Relaxed structures: CuPd(110) on MoN-ended MoN(11−20) (δ-MoN structure)

The metal film is strained to fit the substrate, and the learned potential PET-MAD placed it. DFT then relaxed the substrate's upper half and the film's two nearest planes, with the rest of the film rigid.

The strained film alone (40 Cu and 40 Pd atoms), relaxed in r2SCAN+rVV10:
80
Lattice="0 5.6299 0 -19.8265 0 0 0 0 28.0997" pbc="T T F"
Cu -12.262 0.066 14.517
Cu -12.262 2.805 14.515
Cu -4.461 0.035 16.04
Cu -0.246 0.034 16.043
Pd -17.96 1.436 16.009
Pd -13.755 1.435 15.998
Pd -10.775 1.436 16.004
Pd -6.573 1.436 16.025
Cu -4.461 2.837 16.039
Cu -0.246 2.837 16.043
Pd -17.977 4.25 16.022
Pd -13.718 4.25 15.98
Pd -10.815 4.25 15.986
Pd -6.556 4.251 16.039
Pd -2.353 4.252 16.046
Cu -15.841 0.009 16.064
Cu -8.694 0.007 16.055
Pd -2.353 1.436 16.058
Cu -15.841 2.862 16.064
Cu -8.694 2.864 16.055
Cu -14.241 0.02 18.141
Cu -10.297 0.019 18.146
Cu -14.241 2.851 18.141
Cu -10.297 2.853 18.146
Cu -18.203 0.04 18.165
Cu -6.33 0.042 18.183
Cu -2.352 0.015 18.201
Pd -16.205 1.435 18.219
Pd -8.334 1.436 18.212
Pd -4.333 1.436 18.207
Pd -0.37 1.435 18.211
Cu -18.203 2.831 18.166
Cu -6.33 2.83 18.181
Cu -2.352 2.855 18.199
Pd -16.222 4.25 18.233
Pd -8.314 4.251 18.228
Pd -4.354 4.25 18.2
Pd -0.352 4.25 18.204
Pd -12.27 1.436 18.281
Pd -12.27 4.251 18.291
Cu -16.24 0.029 20.4
Cu -12.275 0.029 20.4
Cu -8.309 0.029 20.4
Cu -4.344 0.029 20.4
Cu -0.379 0.029 20.4
Pd -18.223 1.436 20.4
Pd -14.257 1.436 20.4
Pd -10.292 1.436 20.4
Pd -6.327 1.436 20.4
Pd -2.361 1.436 20.4
Cu -16.24 2.844 20.4
Cu -12.275 2.844 20.4
Cu -8.309 2.844 20.4
Cu -4.344 2.844 20.4
Cu -0.379 2.844 20.4
Pd -18.223 4.251 20.4
Pd -14.257 4.251 20.4
Pd -10.292 4.251 20.4
Pd -6.327 4.251 20.4
Pd -2.361 4.251 20.4
Cu -18.223 0.029 22.498
Cu -14.257 0.029 22.498
Cu -10.292 0.029 22.498
Cu -6.327 0.029 22.498
Cu -2.361 0.029 22.498
Pd -16.24 1.436 22.498
Pd -12.275 1.436 22.498
Pd -8.309 1.436 22.498
Pd -4.344 1.436 22.498
Pd -0.379 1.436 22.498
Cu -18.223 2.844 22.498
Cu -14.257 2.844 22.498
Cu -10.292 2.844 22.498
Cu -6.327 2.844 22.498
Cu -2.361 2.844 22.498
Pd -16.24 4.251 22.498
Pd -12.275 4.251 22.498
Pd -8.309 4.251 22.498
Pd -4.344 4.251 22.498
Pd -0.379 4.251 22.498

The substrate's slab alone (48 Mo and 48 N atoms), relaxed in r2SCAN+rVV10:
96
Lattice="0 5.6299 0 -19.8265 0 0 0 0 28.0997" pbc="T T F"
N -17.503 1.477 5.5
N -7.59 1.477 5.5
N -12.237 4.293 5.5
N -2.324 4.293 5.5
Mo -17.33 0.028 6.699
Mo -12.353 0.037 6.731
Mo -7.416 0.028 6.699
Mo -2.439 0.037 6.731
N -13.862 1.352 6.703
N -3.948 1.352 6.703
Mo -12.409 2.845 6.699
Mo -2.496 2.845 6.699
Mo -17.388 2.851 6.731
Mo -7.475 2.851 6.731
N -15.878 4.165 6.704
N -5.965 4.165 6.704
N -10.904 1.43 6.777
N -0.991 1.43 6.777
N -18.835 4.245 6.776
N -8.922 4.245 6.776
Mo -19.787 0.001 8.04
Mo -9.874 0.001 8.04
Mo -14.703 2.734 7.994
Mo -4.79 2.734 7.994
Mo -9.953 2.817 8.04
Mo -0.04 2.817 8.04
Mo -15.037 5.549 7.994
Mo -5.123 5.549 7.994
N -16.553 1.51 8.051
N -6.64 1.51 8.051
N -13.186 4.325 8.051
N -3.273 4.325 8.051
Mo -12.46 2.806 9.38
Mo -2.546 2.806 9.38
Mo -17.28 5.621 9.38
Mo -7.367 5.621 9.38
N -19.001 1.361 9.497
N -14.044 1.361 9.498
N -9.088 1.361 9.497
N -4.131 1.361 9.498
N -15.696 4.176 9.498
N -10.739 4.176 9.497
N -5.782 4.176 9.498
N -0.826 4.176 9.497
Mo -17.416 2.806 9.615
Mo -7.503 2.806 9.615
Mo -12.324 5.621 9.615
Mo -2.41 5.621 9.615
Mo -14.903 0.021 10.922
Mo -10.005 0.043 10.878
Mo -4.99 0.021 10.922
Mo -0.092 0.043 10.878
N -16.529 1.375 10.907
N -6.616 1.375 10.907
N -11.575 1.542 10.905
N -1.662 1.542 10.905
Mo -14.837 2.836 10.922
Mo -4.924 2.836 10.922
Mo -19.734 2.857 10.878
Mo -9.821 2.857 10.878
N -13.211 4.19 10.907
N -3.297 4.19 10.907
N -18.164 4.356 10.905
N -8.251 4.356 10.905
Mo -12.354 0.016 12.327
Mo -2.44 0.016 12.327
N -18.977 1.332 12.337
N -9.064 1.332 12.337
N -13.99 1.37 12.326
N -4.076 1.37 12.326
Mo -17.386 2.832 12.328
Mo -7.473 2.832 12.328
N -10.762 4.147 12.337
N -0.849 4.147 12.337
N -15.75 4.185 12.326
N -5.837 4.185 12.326
Mo -17.313 0.002 12.539
Mo -7.399 0.002 12.539
Mo -12.427 2.817 12.539
Mo -2.514 2.817 12.539
Mo -15.002 0.071 13.541
Mo -10.074 0.098 13.528
Mo -5.089 0.071 13.541
Mo -0.161 0.098 13.528
Mo -19.665 2.912 13.529
Mo -14.738 2.886 13.541
Mo -9.752 2.912 13.529
Mo -4.824 2.886 13.541
N -16.406 1.493 13.673
N -11.453 1.489 13.708
N -6.493 1.493 13.673
N -1.54 1.489 13.708
N -18.287 4.304 13.708
N -13.333 4.308 13.673
N -8.373 4.304 13.708
N -3.42 4.308 13.673

The strained film alone (40 Cu and 40 Pd atoms), relaxed in r2SCAN+rVV10:
80
Lattice="0 5.6299 0 -19.8265 0 0 0 0 28.0997" pbc="T T F"
Cu -16.312 0.28 15.78
Cu -12.347 0.28 15.78
Cu -8.382 0.28 15.78
Cu -4.416 0.28 15.78
Cu -0.451 0.28 15.78
Cu -16.312 3.095 15.78
Cu -12.347 3.095 15.78
Cu -8.382 3.095 15.78
Cu -4.416 3.095 15.78
Cu -0.451 3.095 15.78
Pd -18.295 1.687 15.866
Pd -14.33 1.687 15.866
Pd -10.364 1.687 15.866
Pd -6.399 1.687 15.866
Pd -2.434 1.687 15.866
Pd -18.295 4.502 15.866
Pd -14.33 4.502 15.866
Pd -10.364 4.502 15.866
Pd -6.399 4.502 15.866
Pd -2.434 4.502 15.866
Cu -18.294 0.279 18.022
Cu -14.329 0.279 18.022
Cu -10.364 0.279 18.022
Cu -6.398 0.279 18.022
Cu -2.433 0.279 18.022
Pd -16.312 1.687 17.988
Pd -12.346 1.687 17.988
Pd -8.381 1.687 17.988
Pd -4.416 1.687 17.988
Pd -0.45 1.687 17.988
Cu -18.294 3.094 18.022
Cu -14.329 3.094 18.022
Cu -10.364 3.094 18.022
Cu -6.398 3.094 18.022
Cu -2.433 3.094 18.022
Pd -16.312 4.502 17.988
Pd -12.346 4.502 17.988
Pd -8.381 4.502 17.988
Pd -4.416 4.502 17.988
Pd -0.45 4.502 17.988
Cu -16.311 0.28 20.201
Cu -12.346 0.28 20.201
Cu -8.38 0.28 20.201
Cu -4.415 0.28 20.201
Cu -0.45 0.28 20.201
Pd -18.294 1.687 20.201
Pd -14.328 1.687 20.201
Pd -10.363 1.687 20.201
Pd -6.398 1.687 20.201
Pd -2.432 1.687 20.201
Cu -16.311 3.095 20.201
Cu -12.346 3.095 20.201
Cu -8.38 3.095 20.201
Cu -4.415 3.095 20.201
Cu -0.45 3.095 20.201
Pd -18.294 4.502 20.201
Pd -14.328 4.502 20.201
Pd -10.363 4.502 20.201
Pd -6.398 4.502 20.201
Pd -2.432 4.502 20.201
Cu -18.294 0.28 22.298
Cu -14.328 0.28 22.298
Cu -10.363 0.28 22.298
Cu -6.398 0.28 22.298
Cu -2.432 0.28 22.298
Pd -16.311 1.687 22.298
Pd -12.346 1.687 22.298
Pd -8.38 1.687 22.298
Pd -4.415 1.687 22.298
Pd -0.45 1.687 22.298
Cu -18.294 3.095 22.298
Cu -14.328 3.095 22.298
Cu -10.363 3.095 22.298
Cu -6.398 3.095 22.298
Cu -2.432 3.095 22.298
Pd -16.311 4.502 22.298
Pd -12.346 4.502 22.298
Pd -8.38 4.502 22.298
Pd -4.415 4.502 22.298
Pd -0.45 4.502 22.298
